Relaxed structures: Pnnm CuSe2(101) on I-4 Ni3P(110)

2 cells of CuSe2(101) on 3 of Ni3P(110), with [1-1-1] along [1-13]; the film is strained by +3.7% and +0.9% in the plane and −2.7% along its normal. The learned potential PET-MAD placed the film on the substrate, for up to three pairs of terminations. DFT then relaxed up to 6 Å on each side of the interface, with the rest of the substrate held and the rest of the film rigid, and the same atoms of each slab alone.

The interface (16 Cu, 72 Ni, 24 P and 32 Se atoms), relaxed in r2SCAN+rVV10:
144
Lattice="6.4754 6.2539 0 -6.4754 6.2539 0 0 0 35.84" pbc="T T F"
Ni 0.021 2.955 6.611
Ni -5.281 5.364 6.567
Ni -0.964 5.364 6.567
Ni 3.353 5.364 6.567
Ni -2.138 9.209 6.611
Ni 2.179 9.209 6.611
P -3.13 4.735 6.738
P 1.187 4.735 6.738
P -0.972 10.989 6.738
Ni -3.214 6.916 6.847
Ni 1.103 6.916 6.847
Ni 5.42 6.916 6.847
P 1.118 1.2 7.161
P -1.04 7.455 7.161
P 3.276 7.455 7.161
Ni -2.061 3.033 7.641
Ni 2.256 3.033 7.641
Ni 0.097 9.287 7.641
Ni -2.15 5.585 8.635
Ni 2.167 5.586 8.635
Ni 0.008 11.839 8.635
Ni -4.333 4.324 8.694
Ni -0.016 4.324 8.694
Ni 4.301 4.324 8.694
Ni -0.011 1.933 8.998
Ni -2.169 8.187 8.998
Ni 2.148 8.187 8.998
Ni -4.331 6.961 9.126
Ni -0.014 6.961 9.126
Ni 4.303 6.961 9.126
Ni -2.116 3.341 10.027
Ni 2.201 3.341 10.027
Ni 0.042 9.594 10.027
P -3.323 5.221 10.358
P 0.994 5.221 10.358
P 5.311 5.221 10.358
P 1.157 1.642 10.889
Ni -5.475 5.622 10.936
Ni -1.158 5.622 10.936
Ni 3.159 5.622 10.936
P -1.001 7.896 10.889
P 3.316 7.896 10.889
Ni -0.979 1.045 11.313
Ni -0.021 3.453 11.255
Ni -3.137 7.299 11.313
Ni 1.18 7.299 11.313
Ni -2.18 9.707 11.255
Ni 2.137 9.707 11.255
Ni -2.169 2.831 12.632
Ni 2.153 2.824 12.619
Ni -3.161 5.231 12.633
Ni 1.187 5.216 12.607
Ni -0.007 9.095 12.633
Ni -0.977 11.482 12.624
P -1.004 4.644 13.02
P 3.328 4.639 13.013
Ni -5.486 6.921 13.008
Ni -1.182 6.938 12.995
Ni 3.149 6.937 12.992
P 1.155 10.903 13.064
P -3.309 7.326 13.586
P 0.999 7.329 13.558
P 5.319 7.335 13.603
Ni 0.048 2.938 13.88
Ni -2.117 9.205 13.919
Ni 2.201 9.203 13.914
Ni -4.314 5.611 14.835
Ni 0.021 5.59 14.754
Ni 4.321 5.605 14.767
Ni -2.195 4.336 14.88
Ni 2.123 4.325 14.863
Ni -0.016 10.63 14.966
Ni -4.371 8.215 15.235
Ni -0.095 8.246 15.205
Ni 2.149 6.981 15.346
Ni 4.251 8.236 15.305
Ni -0.008 0.745 15.41
Ni -2.159 6.937 15.403
Ni -0.001 3.374 16.217
Ni -2.058 9.649 16.301
Ni 2.164 9.682 16.284
P -1.12 5.252 16.591
P 3.127 5.276 16.585
P -5.438 5.267 16.73
P 1.054 7.963 17.018
Ni 5.292 5.712 17.139
P -3.17 7.94 17.102
P -1.061 1.675 17.197
Ni 0.994 5.748 17.231
Ni 2.101 3.481 17.305
Ni -3.294 5.742 17.322
Ni -2.149 3.519 17.481
Ni 3.158 7.335 17.539
Ni -5.345 7.314 17.551
Ni -1.028 7.295 17.575
Ni 0.033 9.767 17.812
Se 4.829 4.71 19.147
Se 1.199 3.345 19.371
Se -2.67 4.7 19.379
Cu -1.143 2.309 19.633
Se -0.723 6.429 19.773
Se 1.205 9.511 19.802
Se 2.804 7.638 19.855
Cu 1.551 5.63 19.984
Cu -4.575 6.074 19.991
Cu -1.201 8.745 20.047
Se 6.077 6.353 20.485
Se -3.65 8.218 20.587
Se -1.155 3.269 22.165
Se 2.001 5.047 22.322
Se -4.317 4.953 22.39
Se -1.192 9.561 22.427
Cu -0.346 5.659 22.908
Cu -3.656 8.829 22.933
Cu 2.973 8.901 22.93
Cu -0.382 11.959 22.889
Se 0.359 1.88 23.382
Se -2.75 6.367 23.422
Se 3.559 6.489 23.357
Se 0.409 8.122 23.354
Se 3.014 3.307 25.277
Se -0.223 4.982 25.268
Se 3.015 9.561 25.277
Se -0.223 11.235 25.268
Cu 0.535 2.635 25.871
Cu -2.701 5.653 25.88
Cu 3.774 5.653 25.88
Cu 0.535 8.889 25.871
Se -5.156 6.466 26.233
Se 1.32 6.466 26.233
Se -1.91 8.076 26.233
Se 4.566 8.076 26.233
Se 0.722 3.326 28.353
Se -2.518 4.96 28.355
Se 3.958 4.96 28.355
Se 0.722 9.58 28.353
Cu -1.837 2.448 28.56
Cu -5.062 5.828 28.555
Cu 1.413 5.828 28.555
Cu -1.837 8.702 28.56
Se -0.955 6.468 29.297
Se 5.52 6.468 29.297
Se -4.189 8.068 29.294
Se 2.287 8.068 29.294

The strained slab of Pnnm CuSe2(101) alone (16 Cu and 32 Se atoms), relaxed in r2SCAN+rVV10:
48
Lattice="6.4754 6.2539 0 -6.4754 6.2539 0 0 0 23.04" pbc="T T F"
Se 1.03 3.385 6.611
Se -2.211 4.945 6.609
Se 4.268 4.945 6.609
Se 1.026 9.635 6.613
Cu -1.297 2.723 7.292
Cu -4.535 5.603 7.295
Cu 1.946 5.604 7.296
Cu -1.305 8.971 7.292
Se -0.65 6.473 7.535
Se 5.831 6.473 7.534
Se -3.88 8.113 7.536
Se 2.593 8.111 7.537
Se -1.248 3.334 9.643
Se -4.483 4.999 9.645
Se 1.99 5 9.645
Se -1.246 9.589 9.643
Cu -0.465 5.787 10.001
Cu -3.699 8.803 10.005
Cu 2.776 8.802 10.005
Cu -0.464 12.041 10.002
Se 0.32 1.901 10.626
Se -2.918 6.434 10.63
Se 3.556 6.434 10.63
Se 0.32 8.155 10.626
Se 2.999 3.33 12.445
Se -0.239 5.004 12.436
Se 2.999 9.584 12.445
Se -0.239 11.258 12.436
Cu 0.52 2.658 13.039
Cu -2.717 5.675 13.048
Cu 3.759 5.675 13.048
Cu 0.52 8.911 13.039
Se -5.171 6.489 13.402
Se 1.304 6.489 13.402
Se -1.925 8.098 13.402
Se 4.55 8.098 13.402
Se 0.707 3.348 15.522
Se -2.534 4.982 15.523
Se 3.942 4.982 15.523
Se 0.707 9.602 15.522
Cu -1.852 2.47 15.729
Cu -5.078 5.85 15.723
Cu 1.398 5.85 15.723
Cu -1.852 8.724 15.729
Se -0.971 6.491 16.466
Se 5.505 6.491 16.466
Se -4.204 8.09 16.462
Se 2.271 8.09 16.462
